Relaxed structures from a DFT study of interstitial C near the interface of SiO2 on 4H-SiC(11-20)

They can include metastable forms and reference structures, such as a clean host or a free molecule. Learned potentials proposed many of the starting structures, and made any amorphous part.

A periodic cell (C81H4O57Si106), relaxed in HSE06:
248
Lattice="10.6618 0 0 0 10.0772 0 0.455 0.5969 26.1351" pbc="T T T"
Si 2.779 0.149 0.627
C 2.8 2.076 0.606
C 8.086 2.104 0.56
Si 8.097 0.199 0.744
Si 4.559 5.186 0.73
C 4.531 7.074 0.651
C 10.032 7.218 0.747
Si 6.33 7.603 0.686
C 6.403 9.495 0.67
Si 1.004 2.639 0.787
Si 6.313 2.718 0.792
C 0.919 4.533 0.793
C 6.322 4.589 0.838
Si 9.907 5.35 0.797
C 1.056 9.516 0.761
Si 1.154 7.671 0.901
Si 5.429 0.142 2.18
Si 0.108 0.172 2.232
Si 3.677 2.667 2.195
Si 9.001 2.727 2.15
C 3.668 4.552 2.244
C 7.259 7.095 2.235
Si 3.702 7.713 2.243
Si 9.03 7.769 2.239
C 3.654 9.616 2.196
C 9.001 9.654 2.245
C 5.437 2.032 2.271
C 0.097 2.055 2.271
C 9.011 4.617 2.274
Si 1.897 5.165 2.292
Si 7.236 5.218 2.321
C 1.969 7.034 2.376
Si 2.781 0.171 3.744
C 2.772 2.063 3.743
C 8.111 2.09 3.724
C 6.339 9.617 3.732
Si 8.107 0.198 3.762
Si 0.993 2.685 3.794
Si 6.33 2.683 3.786
C 1 4.565 3.815
C 6.33 4.572 3.815
Si 4.562 5.203 3.778
Si 9.896 5.217 3.803
C 4.597 7.103 3.766
C 9.902 7.117 3.78
Si 1.02 7.725 3.82
Si 6.363 7.733 3.764
C 1.011 9.613 3.763
Si 0.113 0.177 5.299
Si 5.444 0.174 5.28
C 0.106 2.066 5.319
C 5.44 2.065 5.313
Si 3.664 2.691 5.289
Si 8.996 2.701 5.285
C 3.668 4.581 5.307
C 8.999 4.587 5.319
Si 1.897 5.212 5.325
Si 7.226 5.215 5.326
C 1.908 7.107 5.337
C 7.239 7.11 5.302
Si 3.683 7.733 5.294
Si 9.007 7.742 5.305
C 3.67 9.621 5.283
C 8.996 9.632 5.294
Si 2.778 0.181 6.822
Si 8.107 0.185 6.825
C 2.773 2.075 6.83
C 8.104 2.078 6.824
Si 0.998 2.7 6.848
Si 6.328 2.699 6.843
C 1.002 4.587 6.848
C 6.332 4.587 6.848
Si 4.561 5.219 6.836
Si 9.893 5.223 6.84
C 4.57 7.113 6.822
C 9.899 7.118 6.834
Si 1.012 7.741 6.849
Si 6.342 7.74 6.825
C 1.002 9.629 6.834
C 6.333 9.627 6.818
Si 3.677 7.744 8.348
Si 10.771 0.191 8.366
C 5.437 2.078 8.378
C 10.768 2.083 8.386
Si 3.662 2.705 8.368
Si 8.993 2.708 8.363
C 3.667 4.591 8.366
C 8.998 4.595 8.361
Si 1.896 5.226 8.369
Si 7.225 5.225 8.368
C 1.904 7.121 8.371
C 7.234 7.119 8.354
Si 9.007 7.747 8.36
C 3.665 9.633 8.357
C 8.996 9.635 8.357
Si 5.44 10.263 8.354
C 2.771 2.085 9.909
C 8.1 2.085 9.9
Si 0.998 2.716 9.922
Si 6.323 2.709 9.913
C 1.006 4.601 9.894
C 6.328 4.595 9.893
Si 4.557 5.226 9.896
Si 9.894 5.232 9.88
C 4.573 7.121 9.865
C 9.908 7.126 9.885
Si 6.346 7.748 9.88
Si 1.014 7.755 9.895
C 0.996 9.646 9.9
C 6.327 9.638 9.887
Si 2.771 10.27 9.893
Si 8.102 10.269 9.887
Si 3.656 2.717 11.445
Si 8.995 2.717 11.429
C 3.673 4.599 11.433
C 8.992 4.602 11.394
Si 1.905 5.244 11.413
Si 7.225 5.229 11.409
C 1.911 7.138 11.418
C 7.265 7.123 11.394
Si 3.686 7.75 11.386
Si 9.029 7.763 11.413
C 3.656 9.639 11.424
C 8.992 9.649 11.414
Si 5.425 10.273 11.418
Si 10.765 10.29 11.433
C 5.428 2.088 11.461
C 10.77 2.109 11.48
C 4.643 7.091 12.835
C 0.996 4.659 12.93
Si 9.9 5.265 12.887
Si 6.371 7.762 12.898
C 6.304 9.641 12.93
Si 8.073 10.253 12.943
C 2.738 2.054 12.985
C 8.093 2.073 12.964
Si 6.342 2.707 12.993
Si 1.008 2.763 13.03
C 6.355 4.59 12.957
Si 4.586 5.226 12.971
C 9.926 7.147 12.952
Si 1.04 7.796 12.953
C 0.975 9.663 12.964
Si 2.751 10.248 12.97
Si 3.834 7.679 14.348
Si 3.696 2.762 14.38
Si 8.991 2.765 14.409
C 3.545 4.644 14.379
C 9.028 4.641 14.406
Si 7.28 5.307 14.408
Si 1.87 5.415 14.411
C 7.233 7.165 14.448
C 3.701 9.526 14.439
C 8.966 9.587 14.425
C 10.734 2.078 14.546
C 2.027 7.278 14.47
Si 8.989 7.731 14.475
Si 5.433 10.201 14.501
Si 10.675 10.256 14.465
C 5.441 2.026 14.55
H 8.47 9.964 15.327
O 0.931 5.111 15.7
O 4.725 7.262 15.687
O 3.035 9.535 15.74
C 3.737 3.966 15.764
O 6.515 4.906 15.764
Si 9.993 5.361 15.835
O 9.671 6.963 15.799
O 0.539 9.524 15.824
O 6.176 9.456 15.768
O 5.937 2.382 15.856
O 8.547 2.371 15.95
O 0.416 2.469 15.921
Si 6.26 7.81 15.915
Si 1.759 8.465 15.912
Si 5.455 3.862 16.366
H 2.943 4.13 16.483
Si 9.783 2.856 16.892
O 9.652 4.472 17.155
O 1.644 7.687 17.315
O 6.915 7.442 17.359
O 5.519 4.243 17.911
O 9.789 2.144 18.307
Si 1.639 7.916 18.913
Si 7.132 8.022 18.867
O 8.544 8.809 18.948
O 3.683 2.939 19.148
O 5.818 8.92 19.111
Si 4.588 4.255 19.199
O 3.169 8.273 19.246
O 0.518 9.027 19.264
O 3.589 5.485 19.464
O 4.017 0.508 19.674
Si 9.296 2.197 19.837
O 1.317 6.603 19.818
Si 4.413 9.063 19.869
O 7.769 2.691 19.992
Si 9.739 9.261 19.956
O 7.193 6.961 20.083
Si 3.36 1.818 20.243
O 9.469 0.707 20.372
O 1.758 1.799 20.405
O 5.633 4.267 20.382
Si 2.45 5.742 20.602
O 10.217 3.173 20.725
Si 6.968 3.658 21.005
O 1.825 4.365 21.165
Si 1.043 2.954 21.287
O 7.864 4.902 21.447
O 9.742 8.512 21.378
O 4.577 8.642 21.413
Si 7.219 6.367 21.591
O 3.977 2.116 21.696
O 3.102 6.519 21.87
O 5.723 6.415 22.212
O 6.419 2.939 22.304
Si 4.412 7.345 22.361
O 8.159 7.06 22.697
Si 5.121 2.155 22.812
O 1.067 2.384 22.803
Si 9.017 8.408 22.809
O 7.986 9.591 23.15
O 5.753 0.726 23.172
O 4.301 7.848 23.888
Si 7.144 0.586 24.007
O 10.153 8.318 23.961
O 8.033 1.941 24.065
O 4.49 2.861 24.102
O 9.993 3.715 24.064
Si 0.841 3.163 24.192
O 2.2 4.061 24.383
O 7.58 4.53 24.483
Si 8.61 3.258 24.797
Si 3.61 3.669 25.158
Si 3.926 8.336 25.372
Si 10.288 8.977 25.422
O 4.312 5.086 25.549
Si 7.764 5.772 25.535
O 7.44 7.394 25.492
O 3.829 9.972 25.486
O 6.44 10.39 25.463
O 0.753 2.463 25.65
O 0.937 9.966 25.559
O 9.11 10.077 25.564
O 9.375 5.635 25.692
O 2.441 7.737 25.719
H 6.004 2.869 25.761
H 1.896 5.528 26.056

A periodic cell (C81H4O57Si106, charge -1, net moment 1 μB), relaxed in HSE06:
248
Lattice="10.6618 0 0 0 10.0772 0 0.455 0.5969 26.1351" pbc="T T T"
C 8.094 2.125 0.541
Si 2.79 0.163 0.632
C 2.804 2.086 0.606
C 6.412 9.526 0.633
Si 8.109 0.221 0.735
Si 4.561 5.196 0.728
C 4.539 7.086 0.658
C 10.041 7.235 0.75
Si 6.332 7.629 0.679
Si 1.005 2.646 0.777
Si 6.319 2.737 0.781
C 0.921 4.543 0.782
C 6.325 4.608 0.831
Si 9.911 5.366 0.798
C 1.069 9.528 0.759
Si 1.167 7.683 0.896
Si 9.004 2.74 2.147
Si 0.115 0.183 2.23
Si 5.436 0.159 2.168
Si 3.68 2.678 2.195
C 3.67 4.562 2.239
C 7.261 7.116 2.228
Si 3.707 7.723 2.249
Si 9.035 7.783 2.241
C 3.662 9.626 2.196
C 9.006 9.669 2.237
C 5.444 2.047 2.261
C 0.1 2.066 2.263
C 9.013 4.632 2.271
Si 1.898 5.172 2.29
Si 7.237 5.235 2.32
C 1.973 7.042 2.372
Si 2.785 0.179 3.748
C 2.774 2.07 3.739
C 8.113 2.1 3.717
C 6.342 9.628 3.722
Si 8.111 0.207 3.761
Si 0.994 2.692 3.794
Si 6.332 2.693 3.786
C 1 4.573 3.81
C 6.331 4.583 3.811
Si 4.562 5.211 3.779
Si 9.895 5.225 3.807
C 4.599 7.111 3.766
C 9.903 7.126 3.779
Si 1.022 7.732 3.821
Si 6.365 7.744 3.766
C 1.013 9.621 3.76
Si 0.114 0.182 5.303
Si 5.445 0.179 5.282
C 0.106 2.071 5.315
C 5.441 2.072 5.31
Si 3.664 2.696 5.293
Si 8.996 2.706 5.289
C 3.667 4.586 5.301
C 8.998 4.593 5.318
Si 1.895 5.216 5.33
Si 7.224 5.22 5.333
C 1.907 7.112 5.335
C 7.238 7.116 5.3
Si 3.683 7.737 5.298
Si 9.007 7.747 5.31
C 3.671 9.626 5.281
C 8.996 9.638 5.29
Si 2.778 0.183 6.828
Si 8.106 0.187 6.832
C 2.772 2.076 6.825
C 8.102 2.08 6.822
C 0.998 4.589 6.848
Si 4.556 5.22 6.838
Si 9.888 5.224 6.848
C 4.567 7.115 6.818
C 9.896 7.12 6.834
Si 6.339 7.741 6.834
C 1.001 9.631 6.832
C 6.331 9.629 6.817
Si 0.996 2.701 6.856
Si 6.325 2.7 6.853
C 6.329 4.588 6.851
Si 1.009 7.743 6.855
C 5.434 2.076 8.383
C 10.766 2.083 8.388
Si 3.656 2.701 8.376
Si 8.99 2.705 8.373
C 3.66 4.588 8.352
C 8.993 4.592 8.364
Si 1.889 5.225 8.38
Si 7.219 5.221 8.385
C 1.898 7.12 8.37
C 7.229 7.116 8.358
Si 3.672 7.742 8.353
Si 9.002 7.744 8.369
C 3.662 9.632 8.357
C 8.993 9.633 8.358
Si 5.437 10.259 8.367
Si 10.769 10.267 8.376
C 2.765 2.082 9.905
C 8.097 2.078 9.901
Si 0.994 2.715 9.939
Si 6.318 2.699 9.937
C 0.996 4.601 9.902
C 6.321 4.586 9.906
Si 4.548 5.217 9.889
Si 9.883 5.226 9.894
C 4.561 7.112 9.856
C 9.902 7.121 9.884
Si 1.01 7.75 9.906
Si 6.335 7.736 9.896
C 0.992 9.642 9.902
C 6.325 9.628 9.893
Si 2.767 10.271 9.905
Si 8.099 10.262 9.899
Si 8.983 2.707 11.443
C 3.66 4.571 11.398
C 8.975 4.589 11.402
Si 1.898 5.237 11.437
Si 7.205 5.211 11.447
C 1.904 7.136 11.425
C 7.26 7.106 11.401
Si 3.683 7.762 11.391
Si 9.016 7.752 11.417
C 3.655 9.636 11.419
C 8.992 9.642 11.418
Si 5.424 10.256 11.443
Si 10.764 10.296 11.444
C 5.428 2.07 11.477
C 10.763 2.11 11.492
Si 3.655 2.69 11.463
C 4.661 7.128 12.787
Si 9.893 5.244 12.894
Si 4.554 5.294 12.88
C 9.906 7.13 12.94
Si 6.367 7.752 12.913
C 6.32 9.618 12.943
C 2.761 2.034 12.969
C 8.07 2.062 12.968
C 0.988 4.635 12.952
C 6.305 4.569 13.009
Si 1.01 7.816 12.952
C 0.97 9.676 12.964
Si 2.781 10.189 13.01
Si 8.075 10.241 12.959
Si 1.03 2.741 13.062
Si 6.292 2.667 13.062
Si 8.975 2.751 14.403
C 9.02 4.623 14.407
C 3.559 5.275 14.412
Si 1.785 5.509 14.428
C 8.98 9.562 14.435
Si 7.269 5.279 14.461
C 7.228 7.135 14.474
C 1.899 7.336 14.47
Si 3.833 7.342 14.451
Si 8.985 7.703 14.477
C 3.74 9.355 14.478
Si 10.682 10.25 14.486
C 5.441 1.879 14.62
C 10.715 2.066 14.574
Si 3.597 2.35 14.598
Si 5.455 10.091 14.555
C 3.966 4.059 15.045
H 8.472 9.934 15.332
H 2.905 1.592 15.657
O 0.909 5.075 15.729
Si 9.975 5.331 15.85
O 9.66 6.938 15.807
O 4.797 7.253 15.841
O 3.092 9.402 15.787
O 6.267 9.422 15.821
O 8.47 2.356 15.927
O 6.647 4.83 15.896
Si 1.745 8.458 15.912
O 0.572 9.58 15.867
O 5.754 2.348 15.968
O 0.336 2.449 15.968
Si 6.314 7.788 15.985
Si 5.334 3.929 16.173
Si 9.682 2.835 16.904
O 9.593 4.451 17.171
O 1.626 7.639 17.307
O 7.015 7.454 17.431
O 4.736 4.408 17.58
O 9.615 2.121 18.324
Si 1.756 7.782 18.895
Si 7.221 8.062 18.92
O 8.644 8.848 19.007
Si 4.716 4.246 19.145
O 3.33 8.035 19.179
O 5.905 8.979 19.17
O 0.672 8.897 19.362
O 4.164 2.801 19.51
O 6.24 4.365 19.62
O 3.785 10.421 19.629
O 1.448 6.457 19.792
Si 4.441 8.989 19.836
Si 9.359 2.123 19.907
O 3.804 5.338 19.873
Si 9.884 9.205 19.998
O 7.283 7.016 20.157
Si 3.38 1.696 20.328
O 1.797 1.976 20.283
O 7.837 2.43 20.323
O 9.773 0.671 20.419
O 10.252 3.221 20.681
Si 2.515 5.709 20.759
Si 6.975 3.67 20.865
Si 1.053 2.989 21.294
O 1.816 4.402 21.382
O 9.783 8.437 21.41
O 4.602 8.634 21.405
O 7.826 4.855 21.535
Si 7.227 6.35 21.627
O 3.756 1.689 21.894
O 5.873 3.206 21.925
O 3.051 6.603 22.005
O 5.699 6.38 22.182
Si 4.431 7.367 22.384
Si 5.02 2.145 22.762
O 1.022 2.34 22.788
O 8.135 7.059 22.758
Si 9.037 8.386 22.826
O 5.924 0.864 23.058
O 8.06 9.62 23.147
O 4.394 7.895 23.91
Si 7.236 0.656 23.969
O 8.081 2.041 23.968
O 10.165 8.297 23.987
O 4.511 2.837 24.115
O 10.038 3.783 24.071
Si 0.859 3.153 24.17
O 2.226 4.034 24.361
O 7.589 4.566 24.472
Si 8.647 3.318 24.781
Si 3.626 3.663 25.156
Si 3.952 8.359 25.381
Si 10.299 8.993 25.427
O 6.495 10.469 25.415
O 4.319 5.088 25.544
Si 7.762 5.802 25.531
O 7.44 7.421 25.487
O 3.863 9.995 25.493
O 9.136 10.119 25.546
O 0.761 2.465 25.637
O 0.955 9.973 25.555
H 6.011 2.897 25.749
O 9.371 5.66 25.696
O 2.462 7.76 25.709
H 1.898 5.535 26.044

A periodic cell (C81H4O57Si106, charge -2), relaxed in HSE06:
248
Lattice="10.6618 0 0 0 10.0772 0 0.455 0.5969 26.1351" pbc="T T T"
C 8.1 2.119 0.542
Si 2.798 0.153 0.633
C 2.817 2.078 0.597
C 6.414 9.522 0.63
Si 8.114 0.213 0.739
Si 4.567 5.19 0.738
C 4.543 7.079 0.659
Si 6.337 7.623 0.68
Si 1.016 2.637 0.776
Si 6.326 2.73 0.786
C 0.929 4.534 0.788
C 6.332 4.601 0.836
Si 9.917 5.357 0.806
C 10.047 7.226 0.754
C 1.076 9.518 0.761
Si 1.172 7.674 0.904
Si 0.123 0.174 2.236
Si 5.443 0.15 2.174
Si 3.689 2.669 2.199
Si 9.014 2.732 2.154
C 3.678 4.553 2.248
C 7.267 7.11 2.228
Si 9.042 7.774 2.249
C 3.669 9.618 2.198
C 9.012 9.661 2.24
C 5.453 2.039 2.264
C 0.112 2.058 2.262
C 9.022 4.623 2.278
Si 1.906 5.163 2.301
Si 7.245 5.227 2.327
Si 3.714 7.714 2.256
C 1.98 7.033 2.378
C 2.785 2.062 3.741
C 8.124 2.091 3.72
C 6.35 9.619 3.725
Si 2.794 0.169 3.757
Si 8.12 0.198 3.77
Si 1.004 2.682 3.802
Si 6.341 2.684 3.794
C 1.01 4.564 3.82
C 6.341 4.574 3.817
Si 4.571 5.202 3.795
Si 9.905 5.216 3.818
C 4.607 7.102 3.772
C 9.911 7.117 3.784
Si 1.031 7.722 3.833
Si 6.373 7.735 3.775
C 1.022 9.612 3.764
Si 0.125 0.172 5.315
Si 5.455 0.17 5.292
C 0.118 2.062 5.32
C 5.452 2.062 5.313
Si 3.674 2.686 5.304
Si 9.007 2.697 5.299
C 3.679 4.577 5.317
C 9.01 4.583 5.326
Si 1.906 5.206 5.349
Si 7.234 5.211 5.346
C 1.916 7.102 5.343
C 7.248 7.107 5.304
Si 3.693 7.726 5.314
Si 9.017 7.737 5.322
C 3.681 9.616 5.287
C 9.006 9.628 5.295
Si 2.789 0.171 6.844
Si 8.117 0.177 6.843
C 2.784 2.065 6.83
C 8.114 2.07 6.826
C 4.578 7.103 6.831
C 9.907 7.11 6.84
Si 6.35 7.73 6.846
C 1.012 9.62 6.84
C 6.342 9.619 6.821
Si 1.008 2.692 6.87
Si 6.337 2.69 6.863
C 1.014 4.58 6.865
C 6.343 4.578 6.858
Si 4.569 5.208 6.867
Si 9.902 5.214 6.864
Si 1.021 7.731 6.874
C 5.446 2.065 8.384
C 10.778 2.073 8.395
Si 3.669 2.689 8.392
Si 9.002 2.696 8.385
C 3.678 4.576 8.385
C 9.009 4.583 8.373
Si 1.908 5.213 8.413
Si 7.231 5.211 8.401
C 1.911 7.109 8.384
C 7.24 7.106 8.363
Si 3.685 7.726 8.38
Si 9.014 7.733 8.384
C 3.673 9.616 8.365
C 9.005 9.623 8.362
Si 5.446 10.249 8.379
Si 10.782 10.256 8.392
C 2.777 2.06 9.904
C 8.105 2.069 9.902
Si 6.326 2.691 9.947
C 1.026 4.593 9.933
C 6.335 4.576 9.913
Si 9.914 5.216 9.91
C 4.57 7.094 9.88
C 9.918 7.111 9.892
Si 1.028 7.735 9.932
Si 6.341 7.725 9.909
C 1.004 9.629 9.912
C 6.332 9.618 9.895
Si 2.781 10.248 9.926
Si 8.105 10.254 9.908
Si 1.012 2.709 9.954
Si 4.559 5.201 9.952
Si 8.997 2.704 11.445
C 9.007 4.582 11.397
Si 7.243 5.211 11.444
C 7.273 7.103 11.395
Si 9.02 7.744 11.425
C 3.667 9.601 11.435
C 9.001 9.634 11.417
C 5.435 2.058 11.473
C 10.772 2.106 11.491
Si 3.659 2.676 11.472
C 3.667 4.545 11.465
Si 1.919 5.229 11.514
C 1.911 7.124 11.455
Si 3.707 7.713 11.451
Si 5.429 10.242 11.455
Si 10.77 10.295 11.452
C 4.686 7.054 12.833
C 2.746 2 12.944
Si 9.896 5.234 12.913
C 9.895 7.122 12.947
Si 6.36 7.73 12.916
C 6.327 9.601 12.94
C 8.084 2.05 12.957
C 0.979 4.628 13.01
C 6.39 4.576 12.967
Si 4.545 5.157 13.044
Si 0.993 7.819 12.969
C 0.961 9.677 12.969
Si 2.78 10.172 13.019
Si 8.076 10.233 12.958
Si 1.031 2.739 13.072
Si 6.309 2.681 13.05
Si 8.97 2.745 14.4
C 9.017 4.616 14.424
Si 7.282 5.279 14.444
C 8.981 9.56 14.436
Si 3.658 2.432 14.494
C 3.421 5.399 14.538
Si 1.709 5.547 14.541
C 7.23 7.136 14.47
Si 3.794 7.282 14.476
C 1.824 7.379 14.503
Si 8.975 7.704 14.482
C 3.733 9.347 14.48
Si 5.452 10.08 14.547
Si 10.676 10.261 14.491
C 5.459 1.857 14.587
C 10.709 2.071 14.572
C 4.189 4.139 14.646
H 8.465 9.934 15.327
H 2.914 1.839 15.632
O 0.822 5.114 15.836
O 9.593 6.947 15.844
O 3.079 9.449 15.785
O 6.279 9.428 15.817
O 8.464 2.321 15.921
O 5.753 2.38 15.92
O 6.663 4.853 15.899
Si 9.894 5.339 15.896
O 4.8 7.274 15.866
Si 1.728 8.511 15.916
O 0.557 9.638 15.898
O 0.325 2.475 15.962
Si 5.311 3.965 16.016
Si 6.313 7.794 15.971
Si 9.664 2.826 16.895
O 9.498 4.43 17.201
O 1.606 7.706 17.326
O 4.601 4.378 17.415
O 7.019 7.474 17.43
O 9.66 2.092 18.314
Si 1.728 7.829 18.905
Si 7.209 8.097 18.902
Si 4.639 4.256 18.986
O 8.63 8.887 19.012
O 3.303 8.055 19.219
O 5.888 9.006 19.165
O 4.102 2.823 19.435
O 0.658 8.951 19.397
O 6.163 4.383 19.491
O 3.776 10.44 19.631
O 3.743 5.348 19.75
O 1.403 6.498 19.794
Si 4.43 9.01 19.838
Si 9.341 2.144 19.88
Si 9.86 9.244 20.012
O 7.803 2.477 20.209
O 7.267 7.063 20.151
Si 3.354 1.727 20.293
O 1.765 1.976 20.272
O 9.716 0.702 20.457
O 10.222 3.236 20.681
Si 6.916 3.704 20.735
Si 2.5 5.72 20.698
Si 1.032 3.005 21.274
O 1.808 4.413 21.338
O 7.78 4.867 21.433
O 9.759 8.461 21.418
O 4.604 8.655 21.411
Si 7.216 6.364 21.599
O 5.854 3.224 21.834
O 3.744 1.736 21.86
O 3.066 6.589 21.954
O 5.697 6.39 22.173
Si 4.423 7.37 22.366
Si 5.018 2.188 22.715
O 8.14 7.033 22.745
O 1.021 2.363 22.774
Si 9.015 8.379 22.831
O 5.919 0.909 23.042
O 8.018 9.596 23.166
O 4.37 7.878 23.901
Si 7.217 0.666 23.965
O 8.092 2.032 23.968
O 10.149 8.293 23.99
O 4.53 2.887 24.075
O 10.042 3.785 24.077
Si 0.865 3.159 24.166
O 2.232 4.04 24.359
O 7.596 4.561 24.471
Si 8.652 3.311 24.784
Si 3.637 3.666 25.147
Si 3.951 8.344 25.38
Si 10.301 8.984 25.431
O 6.49 10.476 25.415
Si 7.767 5.794 25.536
O 7.443 7.413 25.486
O 3.864 9.982 25.491
O 0.773 2.461 25.629
O 4.322 5.09 25.552
O 0.96 9.962 25.556
O 9.143 10.113 25.551
H 6.017 2.896 25.75
O 9.375 5.654 25.704
O 2.462 7.748 25.715
H 1.907 5.531 26.053

A periodic cell (C80H4O57Si106), relaxed in r2SCAN:
247
Lattice="10.6618 0 0 0 10.0772 0 0.455 0.5969 26.1351" pbc="T T T"
C 8.109 2.13 0.508
Si 2.806 0.173 0.612
C 2.816 2.092 0.587
C 6.428 9.532 0.608
Si 8.125 0.228 0.702
Si 4.575 5.201 0.696
C 4.559 7.092 0.651
C 10.055 7.238 0.727
Si 6.35 7.638 0.652
C 1.09 9.53 0.745
Si 1.015 2.649 0.758
Si 6.334 2.741 0.75
C 0.935 4.546 0.759
C 6.341 4.613 0.794
Si 9.925 5.369 0.765
Si 1.181 7.686 0.873
Si 5.45 0.167 2.145
Si 9.021 2.747 2.121
Si 0.128 0.188 2.211
C 0.116 2.072 2.248
C 5.462 2.055 2.238
Si 3.696 2.685 2.171
C 3.686 4.568 2.213
C 9.029 4.637 2.247
C 7.275 7.123 2.207
Si 3.722 7.728 2.236
Si 9.05 7.787 2.219
C 3.678 9.632 2.181
C 9.018 9.674 2.215
Si 1.914 5.179 2.268
Si 7.252 5.24 2.287
C 1.986 7.049 2.357
Si 2.801 0.184 3.73
Si 8.127 0.212 3.742
C 2.792 2.075 3.72
C 8.132 2.105 3.702
Si 6.381 7.75 3.747
C 1.028 9.626 3.749
C 6.358 9.633 3.707
Si 1.011 2.697 3.778
Si 6.35 2.699 3.762
C 1.017 4.578 3.796
C 6.35 4.589 3.787
Si 4.579 5.217 3.752
Si 9.911 5.23 3.785
C 4.614 7.116 3.758
C 9.917 7.132 3.768
Si 1.037 7.736 3.808
Si 0.131 0.185 5.293
Si 5.462 0.185 5.265
C 0.125 2.076 5.308
C 5.46 2.077 5.293
Si 3.682 2.7 5.266
Si 9.014 2.711 5.273
C 3.686 4.59 5.278
C 9.018 4.598 5.308
Si 1.912 5.22 5.317
Si 7.243 5.226 5.308
C 1.921 7.116 5.333
C 7.253 7.122 5.291
Si 3.698 7.742 5.289
Si 9.023 7.752 5.3
C 3.687 9.629 5.273
C 9.012 9.643 5.283
Si 2.794 0.184 6.815
Si 8.124 0.191 6.823
C 2.79 2.077 6.802
C 8.122 2.085 6.817
Si 1.013 2.703 6.844
Si 6.346 2.706 6.832
C 6.352 4.595 6.83
Si 4.577 5.223 6.806
Si 9.909 5.228 6.84
C 4.582 7.118 6.82
C 9.91 7.124 6.839
Si 6.356 7.747 6.822
C 1.016 9.633 6.836
C 6.348 9.635 6.812
C 1.019 4.592 6.85
Si 1.025 7.744 6.855
Si 3.676 2.702 8.336
C 3.686 4.591 8.321
C 5.454 2.082 8.372
C 10.781 2.083 8.389
Si 9.007 2.71 8.365
C 9.019 4.598 8.369
Si 1.914 5.223 8.383
Si 7.245 5.228 8.358
C 1.912 7.121 8.389
C 7.243 7.124 8.359
Si 3.688 7.745 8.354
Si 9.018 7.748 8.373
C 3.678 9.629 8.354
C 9.007 9.637 8.366
Si 5.454 10.265 8.357
Si 10.784 10.266 8.379
Si 4.578 5.231 9.839
C 2.773 2.058 9.853
C 8.116 2.087 9.907
Si 1.005 2.706 9.935
Si 6.34 2.712 9.918
C 1.024 4.593 9.927
C 6.358 4.599 9.883
Si 9.919 5.227 9.901
C 4.58 7.123 9.88
C 9.91 7.122 9.912
Si 1.018 7.746 9.925
Si 6.356 7.753 9.893
C 1 9.637 9.925
C 6.337 9.642 9.9
Si 2.78 10.248 9.894
Si 8.116 10.268 9.904
C 3.664 4.577 11.301
Si 3.645 2.7 11.357
Si 9.006 2.713 11.444
C 9.052 4.602 11.433
Si 7.279 5.236 11.397
C 7.264 7.132 11.422
Si 3.681 7.715 11.422
C 3.661 9.619 11.444
C 8.998 9.641 11.444
Si 5.425 10.272 11.437
C 5.428 2.092 11.472
C 10.776 2.101 11.512
Si 1.913 5.229 11.473
C 1.902 7.121 11.463
Si 9.036 7.757 11.454
Si 10.776 10.277 11.477
Si 4.621 5.051 12.821
C 2.737 2.098 12.903
C 6.42 4.591 12.895
C 4.606 6.986 12.896
Si 6.337 7.741 12.935
C 8.086 2.057 12.967
Si 6.354 2.724 13.025
Si 9.922 5.254 12.984
C 9.925 7.138 13.021
Si 1.055 7.757 13.028
C 0.991 9.65 13.026
C 6.274 9.648 12.973
Si 8.062 10.241 12.971
Si 2.765 10.278 12.988
Si 1.007 2.753 13.084
C 1.074 4.646 13.096
Si 3.761 3.086 14.053
Si 8.939 2.747 14.43
Si 7.179 5.313 14.424
Si 3.83 7.665 14.393
C 8.941 4.632 14.471
C 7.193 7.177 14.489
Si 8.948 7.734 14.528
C 3.695 9.526 14.453
C 8.952 9.584 14.463
Si 10.67 10.233 14.533
C 5.319 2.12 14.597
C 10.691 2.063 14.613
C 2.05 7.197 14.562
Si 5.397 10.268 14.555
Si 1.856 5.322 14.763
C 3.168 4.113 15.448
H 8.448 9.97 15.358
O 6.18 4.977 15.663
O 4.707 7.306 15.757
O 6.156 9.512 15.817
O 3.002 9.556 15.758
O 8.382 2.324 15.932
O 0.728 5.181 15.912
O 9.519 6.977 15.907
O 0.511 9.451 15.885
O 10.926 2.486 16.032
O 5.463 2.599 15.983
Si 9.797 5.365 15.956
Si 6.245 7.862 15.97
Si 1.775 8.436 15.964
H 2.613 3.595 16.246
Si 4.899 4.149 16.203
Si 9.564 2.823 16.95
O 9.383 4.435 17.235
O 1.727 7.618 17.345
O 6.909 7.515 17.422
O 4.613 4.682 17.677
O 9.532 2.077 18.349
Si 1.822 7.737 18.947
Si 7.197 8.099 18.926
O 8.661 8.82 18.976
Si 4.716 4.227 19.195
O 3.409 7.956 19.218
O 5.919 9.07 19.199
O 4.195 2.721 19.335
O 0.708 8.84 19.372
O 6.275 4.278 19.553
O 3.67 10.366 19.638
O 1.508 6.394 19.805
Si 9.34 2.069 19.949
Si 4.452 8.997 19.872
Si 9.904 9.154 19.989
O 3.838 5.188 20.116
O 7.231 7.025 20.138
O 1.803 2.078 20.225
Si 3.37 1.712 20.261
O 9.816 0.621 20.422
O 7.821 2.351 20.397
O 10.222 3.189 20.699
Si 6.986 3.646 20.855
Si 2.507 5.678 20.873
Si 1.03 2.987 21.316
O 9.771 8.367 21.384
O 4.634 8.646 21.436
O 1.716 4.432 21.505
O 7.837 4.856 21.478
Si 7.212 6.34 21.613
O 3.763 1.745 21.821
O 5.855 3.255 21.914
O 3.028 6.646 22.067
O 5.684 6.347 22.17
Si 4.446 7.367 22.406
Si 5.018 2.16 22.729
O 1.029 2.272 22.782
O 8.111 7.043 22.755
Si 9.029 8.364 22.811
O 5.921 0.87 22.995
O 8.064 9.618 23.102
Si 7.23 0.656 23.919
O 8.077 2.044 23.919
O 4.46 7.898 23.925
O 10.053 3.771 24.027
O 10.167 8.284 23.963
O 4.509 2.813 24.098
Si 0.868 3.125 24.151
O 2.232 4.016 24.332
O 7.602 4.574 24.424
Si 8.654 3.318 24.735
Si 3.634 3.661 25.133
Si 3.978 8.368 25.379
Si 10.314 8.993 25.399
O 6.497 10.466 25.37
O 4.329 5.092 25.509
Si 7.776 5.811 25.489
O 7.46 7.436 25.456
O 0.978 9.97 25.517
O 3.882 10.007 25.473
O 9.157 10.127 25.512
O 0.76 2.457 25.628
H 6.026 2.893 25.721
O 9.387 5.665 25.659
O 2.486 7.76 25.691
H 1.915 5.536 26.022
